Relaxed structures from a DFT study of Pt on Pd's site in free-standing monolayer PdSe2 (pentagonal)

They can include metastable forms and reference structures, such as a clean host or a free molecule. Learned potentials proposed many of the starting structures, and made any amorphous part.

A slab (Pd23PtSe48), relaxed in rev-vdW-DF2:
72
Lattice="17.0348 11.7633 0 -17.0348 11.7633 0 0 0 18" pbc="T T F"
Se -1.251 1.413 8.206
Se -2.855 4.351 8.228
Se 2.834 4.352 8.228
Se -6.916 7.289 8.238
Se -1.238 7.289 8.236
Se 4.441 7.292 8.24
Se 10.119 7.289 8.238
Se -14.208 10.236 8.235
Se -8.528 10.229 8.239
Se -2.85 10.23 8.24
Se 2.828 10.23 8.243
Se 8.505 10.231 8.24
Se 14.182 10.23 8.226
Se -6.914 13.171 8.237
Se -1.237 13.169 8.241
Se 4.44 13.171 8.244
Se 10.117 13.171 8.238
Se -8.529 16.112 8.239
Se -2.851 16.109 8.238
Se 2.828 16.113 8.241
Se 8.505 16.112 8.24
Se -1.239 19.048 8.233
Se 4.441 19.055 8.239
Se -12.595 13.166 8.252
Pd -0.626 3.644 8.989
Pd 5.054 3.648 9.012
Pd -9.142 6.588 9.01
Pd -3.464 6.588 9.006
Pd 2.215 6.586 9.007
Pd 7.893 6.588 9.009
Pd -11.981 9.531 9.015
Pd -6.302 9.528 9.009
Pd -0.624 9.527 9.01
Pd 5.054 9.53 9.013
Pd 10.732 9.529 9.007
Pt -14.82 12.469 8.998
Pd -9.139 12.468 9.01
Pd -3.463 12.469 9.01
Pd 2.214 12.469 9.014
Pd 7.892 12.47 9.012
Pd 13.568 12.47 8.996
Pd -6.303 15.41 9.009
Pd -0.624 15.409 9.009
Pd 5.053 15.411 9.012
Pd 10.732 15.41 9.008
Pd -3.464 18.35 9.006
Pd 2.214 18.353 9.007
Pd -0.625 21.29 8.992
Se -0.01 0.01 9.745
Se -4.075 2.946 9.771
Se 1.602 2.937 9.764
Se -5.689 5.886 9.779
Se -0.012 5.88 9.772
Se 5.668 5.887 9.779
Se -9.753 8.827 9.782
Se -4.076 8.826 9.78
Se 1.601 8.823 9.781
Se 7.28 8.827 9.782
Se -11.357 11.763 9.794
Se -5.69 11.768 9.779
Se -0.012 11.766 9.783
Se 5.667 11.769 9.785
Se 11.346 11.768 9.777
Se -9.754 14.707 9.78
Se -4.077 14.708 9.78
Se 1.601 14.709 9.782
Se 7.279 14.71 9.783
Se -5.69 17.65 9.779
Se -0.012 17.649 9.777
Se 5.666 17.651 9.781
Se -4.075 20.591 9.773
Se 1.595 20.59 9.777

A slab (Pd59PtSe120), relaxed in r2SCAN+rVV10:
180
Lattice="33.8549 0 0 0 29.2301 0 0 0 18" pbc="T T F"
Se 10.061 1.396 8.248
Se 32.614 1.401 8.216
Se 2.812 4.322 8.244
Se 8.449 4.319 8.25
Se 31.014 4.322 8.241
Se 4.415 24.783 8.25
Se 32.627 24.776 8.244
Se 2.806 27.711 8.248
Se 8.451 27.701 8.249
Se 31.016 27.703 8.238
Se 4.413 1.391 8.267
Se 15.701 1.395 8.254
Se 21.343 1.395 8.254
Se 26.985 1.396 8.253
Se 14.092 4.319 8.254
Se 19.734 4.319 8.254
Se 25.377 4.319 8.254
Se 4.416 7.244 8.255
Se 10.059 7.242 8.252
Se 15.701 7.242 8.254
Se 21.343 7.242 8.254
Se 26.986 7.242 8.254
Se 32.629 7.242 8.251
Se 2.806 10.164 8.257
Se 8.449 10.165 8.254
Se 14.092 10.165 8.254
Se 19.734 10.165 8.254
Se 25.377 10.165 8.254
Se 31.019 10.164 8.254
Se 4.416 13.088 8.254
Se 10.058 13.088 8.254
Se 15.701 13.088 8.254
Se 21.343 13.088 8.254
Se 26.986 13.088 8.254
Se 32.628 13.088 8.254
Se 2.807 16.011 8.254
Se 8.449 16.011 8.254
Se 14.092 16.011 8.254
Se 19.734 16.011 8.254
Se 25.377 16.011 8.254
Se 31.019 16.011 8.254
Se 4.416 18.934 8.255
Se 10.058 18.934 8.254
Se 15.701 18.934 8.254
Se 21.343 18.934 8.254
Se 26.986 18.934 8.254
Se 32.628 18.933 8.254
Se 2.806 21.858 8.254
Se 8.449 21.856 8.253
Se 14.092 21.857 8.254
Se 19.734 21.857 8.254
Se 25.377 21.857 8.254
Se 31.019 21.855 8.252
Se 10.059 24.779 8.252
Se 15.701 24.78 8.254
Se 21.343 24.78 8.254
Se 26.986 24.78 8.254
Se 14.092 27.703 8.254
Se 19.734 27.703 8.254
Se 25.376 27.703 8.254
Pt 2.2 0.701 9
Pd 7.847 0.7 9.009
Pd 13.486 0.701 9.013
Pd 19.128 0.702 9.013
Pd 24.77 0.702 9.014
Pd 30.41 0.703 8.998
Pd 5.022 3.626 9.015
Pd 10.665 3.625 9.011
Pd 16.307 3.625 9.013
Pd 21.949 3.625 9.013
Pd 27.592 3.625 9.012
Pd 33.232 3.621 8.989
Pd 2.2 6.545 9.013
Pd 7.844 6.548 9.011
Pd 13.486 6.548 9.013
Pd 19.128 6.548 9.013
Pd 24.77 6.548 9.013
Pd 30.413 6.548 9.011
Pd 5.022 9.471 9.015
Pd 10.664 9.471 9.013
Pd 16.307 9.471 9.013
Pd 21.949 9.471 9.013
Pd 27.592 9.471 9.013
Pd 33.234 9.47 9.015
Pd 2.201 12.394 9.013
Pd 7.843 12.394 9.013
Pd 13.486 12.394 9.013
Pd 19.128 12.394 9.013
Pd 24.77 12.394 9.013
Pd 30.413 12.394 9.013
Pd 5.022 15.317 9.013
Pd 10.664 15.317 9.013
Pd 16.307 15.317 9.013
Pd 21.949 15.317 9.013
Pd 27.592 15.317 9.013
Pd 33.234 15.317 9.013
Pd 2.2 18.24 9.014
Pd 7.843 18.24 9.013
Pd 13.486 18.24 9.013
Pd 19.128 18.24 9.013
Pd 24.77 18.24 9.013
Pd 30.413 18.24 9.013
Pd 5.021 21.164 9.014
Pd 10.664 21.163 9.013
Pd 16.307 21.163 9.013
Pd 21.949 21.163 9.013
Pd 27.592 21.163 9.013
Pd 33.234 21.162 9.012
Pd 2.2 24.089 9.009
Pd 7.843 24.086 9.011
Pd 13.486 24.086 9.013
Pd 19.128 24.086 9.013
Pd 24.77 24.086 9.013
Pd 30.413 24.085 9.008
Pd 5.022 27.011 9.015
Pd 10.665 27.008 9.012
Pd 16.307 27.009 9.013
Pd 21.949 27.009 9.013
Pd 27.592 27.009 9.011
Pd 33.233 27.008 8.991
Se 33.842 0.014 9.733
Se 5.64 0.003 9.784
Se 11.27 0.008 9.771
Se 16.913 0.008 9.773
Se 22.555 0.008 9.773
Se 28.199 0.008 9.77
Se 1.594 2.92 9.754
Se 7.239 2.929 9.769
Se 12.88 2.93 9.772
Se 18.522 2.93 9.773
Se 24.164 2.93 9.773
Se 29.809 2.931 9.764
Se 33.839 5.846 9.765
Se 5.629 5.854 9.771
Se 11.27 5.854 9.773
Se 16.913 5.854 9.773
Se 22.555 5.854 9.773
Se 28.198 5.853 9.772
Se 1.594 8.774 9.776
Se 7.238 8.777 9.773
Se 12.88 8.777 9.773
Se 18.522 8.777 9.773
Se 24.164 8.777 9.773
Se 29.807 8.776 9.773
Se 5.628 11.7 9.773
Se 11.27 11.7 9.773
Se 16.913 11.7 9.773
Se 22.555 11.7 9.773
Se 28.198 11.7 9.773
Se 33.84 11.699 9.774
Se 1.595 14.623 9.773
Se 7.237 14.623 9.773
Se 12.88 14.623 9.773
Se 18.522 14.623 9.773
Se 24.164 14.623 9.773
Se 29.807 14.623 9.773
Se 5.628 17.546 9.773
Se 11.27 17.546 9.773
Se 16.913 17.546 9.773
Se 22.555 17.546 9.773
Se 28.198 17.546 9.773
Se 33.84 17.546 9.773
Se 1.594 20.47 9.773
Se 7.237 20.469 9.773
Se 12.88 20.469 9.773
Se 18.522 20.469 9.773
Se 24.164 20.469 9.773
Se 29.807 20.469 9.773
Se 5.627 23.395 9.77
Se 11.27 23.392 9.773
Se 16.913 23.392 9.773
Se 22.555 23.392 9.773
Se 28.198 23.392 9.771
Se 33.839 23.392 9.768
Se 1.589 26.316 9.767
Se 7.24 26.315 9.77
Se 12.88 26.315 9.773
Se 18.522 26.315 9.773
Se 24.164 26.315 9.773
Se 29.81 26.316 9.764
